Relaxed structures: P63mc ZnO(10-10) on Fm-3m BaTe(100)

3 cells of ZnO(10-10) on 2 of BaTe(100), with [0001] along [011]; the film is strained by +2.4% and −4.6% in the plane and +1.0% along its normal. The learned potential PET-MAD placed the film on the substrate, for up to three pairs of terminations. DFT then relaxed up to 6 Å on each side of the interface, with the rest of the substrate held and the rest of the film rigid, and the same atoms of each slab alone.

The interface (12 Ba, 48 O, 12 Te and 48 Zn atoms), relaxed in r2SCAN+rVV10:
120
Lattice="4.9642 0 0 0 9.9285 0 0 0 53.76" pbc="T T F"
Te 0.005 0.005 6.534
Te 0.005 4.969 6.534
Ba 2.488 2.485 6.614
Ba 2.488 7.449 6.614
Ba 0.006 0.006 10.015
Te 2.486 2.489 10.036
Ba 0.006 4.97 10.015
Te 2.486 7.453 10.036
Te 0 0 13.537
Ba 2.482 2.482 13.537
Te 0 4.964 13.537
Ba 2.482 7.446 13.537
Ba 0 0 17.047
Te 2.482 2.482 17.047
Ba 0 4.964 17.047
Te 2.482 7.446 17.047
Ba 2.481 2.506 20.529
Ba 2.481 7.411 20.531
Te 0.002 9.923 20.52
Te 0 4.959 20.598
Te 2.52 2.461 23.994
Te 2.52 7.447 24.002
Ba 0.008 9.919 24.025
Ba 4.953 4.951 24.336
Zn 2.171 3.246 26.503
Zn 2.172 6.638 26.505
O 0.222 3.367 26.56
O 0.222 6.517 26.562
O 0.242 9.906 26.571
Zn 2.126 9.904 26.913
Zn 4.711 1.704 27.426
O 2.698 4.942 27.391
Zn 4.712 8.18 27.426
O 2.736 1.659 27.539
O 2.737 8.224 27.543
Zn 4.683 4.941 27.579
Zn 2.214 4.941 29.323
O 0.236 1.632 29.362
Zn 2.208 1.657 29.439
O 0.247 4.941 29.443
Zn 2.208 8.225 29.442
O 0.236 8.25 29.363
O 2.724 3.316 30.305
Zn 4.7 3.271 30.318
O 2.724 6.565 30.306
Zn 4.7 6.612 30.317
O 2.722 9.906 30.309
Zn 4.704 9.905 30.293
O 0.239 3.287 32.207
Zn 2.216 3.283 32.204
O 0.239 6.597 32.207
Zn 2.216 6.593 32.204
O 0.239 9.906 32.207
Zn 2.216 9.902 32.204
O 2.72 1.631 33.133
Zn 4.698 1.63 33.136
O 2.72 4.941 33.133
Zn 4.698 4.939 33.136
Zn 4.698 8.249 33.136
O 2.72 8.25 33.133
O 0.239 1.633 35.034
Zn 2.216 1.628 35.031
O 0.239 4.942 35.034
Zn 2.216 4.938 35.031
Zn 2.216 8.247 35.031
O 0.239 8.252 35.034
O 2.72 3.286 35.961
Zn 4.698 3.285 35.964
O 2.72 6.595 35.961
Zn 4.698 6.594 35.964
O 2.72 9.905 35.961
Zn 4.698 9.904 35.964
O 0.239 3.287 37.862
Zn 2.216 3.283 37.859
O 0.239 6.597 37.862
Zn 2.216 6.593 37.859
O 0.239 9.906 37.862
Zn 2.216 9.902 37.859
O 2.72 1.631 38.788
Zn 4.698 1.63 38.791
O 2.72 4.941 38.788
Zn 4.698 4.939 38.791
Zn 4.698 8.249 38.791
O 2.72 8.25 38.788
O 0.239 1.633 40.689
Zn 2.216 1.628 40.686
O 0.239 4.942 40.689
Zn 2.216 4.938 40.686
Zn 2.216 8.247 40.686
O 0.239 8.252 40.689
O 2.72 3.286 41.615
Zn 4.698 3.285 41.619
O 2.72 6.595 41.615
Zn 4.698 6.594 41.619
O 2.72 9.905 41.615
Zn 4.698 9.904 41.619
O 0.252 3.289 43.506
Zn 2.234 3.286 43.529
O 0.252 6.598 43.506
Zn 2.234 6.596 43.529
O 0.252 9.908 43.506
Zn 2.234 9.905 43.529
O 2.723 1.633 44.445
Zn 4.69 1.633 44.385
O 2.723 4.942 44.445
Zn 4.69 4.943 44.385
O 2.723 8.252 44.445
Zn 4.69 8.252 44.385
O 0.251 1.637 46.308
O 0.251 4.946 46.308
O 0.251 8.256 46.308
Zn 2.213 1.637 46.419
Zn 2.213 4.946 46.419
Zn 2.213 8.255 46.419
Zn 4.53 3.292 46.946
Zn 4.53 6.601 46.946
Zn 4.53 9.911 46.946
O 2.699 3.291 47.238
O 2.699 6.601 47.238
O 2.699 9.91 47.238

The strained slab of P63mc ZnO(10-10) alone (48 O and 48 Zn atoms), relaxed in r2SCAN+rVV10:
96
Lattice="4.9642 0 0 0 9.9285 0 0 0 34.56" pbc="T T F"
O 0.233 3.288 6.953
O 0.233 6.598 6.953
O 0.233 9.907 6.954
Zn 2.064 3.288 7.246
Zn 2.064 6.598 7.247
Zn 2.064 9.907 7.246
Zn 4.712 1.633 7.773
Zn 4.712 4.943 7.773
Zn 4.712 8.252 7.773
O 2.749 1.633 7.884
O 2.749 4.943 7.885
O 2.749 8.253 7.885
O 0.257 1.629 9.745
O 0.257 4.939 9.745
O 0.257 8.248 9.745
Zn 2.223 1.629 9.807
Zn 2.223 4.939 9.807
Zn 2.223 8.248 9.807
O 2.749 3.285 10.686
Zn 4.731 3.284 10.662
O 2.749 6.594 10.686
Zn 4.731 6.593 10.662
O 2.749 9.904 10.686
Zn 4.731 9.902 10.662
O 0.255 3.284 12.575
Zn 2.232 3.28 12.572
O 0.255 6.594 12.575
Zn 2.232 6.59 12.572
O 0.255 9.903 12.575
Zn 2.232 9.899 12.572
O 2.736 1.628 13.502
Zn 4.714 1.627 13.505
O 2.736 4.938 13.502
Zn 4.714 4.936 13.505
O 2.736 8.247 13.502
Zn 4.714 8.246 13.505
O 0.255 1.629 15.403
Zn 2.232 1.625 15.4
O 0.255 4.939 15.403
Zn 2.232 4.935 15.4
O 0.255 8.248 15.403
Zn 2.232 8.244 15.4
O 2.736 3.283 16.329
Zn 4.714 3.281 16.332
O 2.736 6.592 16.329
Zn 4.714 6.591 16.332
O 2.736 9.902 16.329
Zn 4.714 9.9 16.332
O 0.255 3.284 18.231
Zn 2.232 3.28 18.227
O 0.255 6.594 18.231
Zn 2.232 6.59 18.227
O 0.255 9.903 18.231
Zn 2.232 9.899 18.227
O 2.736 1.628 19.157
Zn 4.714 1.627 19.16
O 2.736 4.938 19.157
Zn 4.714 4.936 19.16
O 2.736 8.247 19.157
Zn 4.714 8.246 19.16
O 0.255 1.629 21.058
Zn 2.232 1.625 21.055
O 0.255 4.939 21.058
Zn 2.232 4.935 21.055
O 0.255 8.248 21.058
Zn 2.232 8.244 21.055
O 2.736 3.283 21.984
Zn 4.714 3.281 21.987
O 2.736 6.592 21.984
Zn 4.714 6.591 21.987
O 2.736 9.902 21.984
Zn 4.714 9.9 21.987
O 0.268 3.285 23.875
Zn 2.249 3.283 23.898
O 0.268 6.595 23.875
Zn 2.249 6.593 23.898
O 0.268 9.905 23.875
Zn 2.249 9.902 23.898
O 2.739 1.629 24.814
Zn 4.705 1.63 24.754
O 2.739 4.939 24.814
Zn 4.705 4.94 24.754
O 2.739 8.248 24.814
Zn 4.705 8.249 24.754
O 0.267 1.634 26.677
O 0.267 4.943 26.677
O 0.267 8.253 26.677
Zn 2.229 1.633 26.787
Zn 2.229 4.943 26.787
Zn 2.229 8.252 26.787
Zn 4.546 3.289 27.315
Zn 4.546 6.598 27.315
Zn 4.546 9.908 27.315
O 2.715 3.288 27.607
O 2.715 6.598 27.607
O 2.715 9.907 27.607
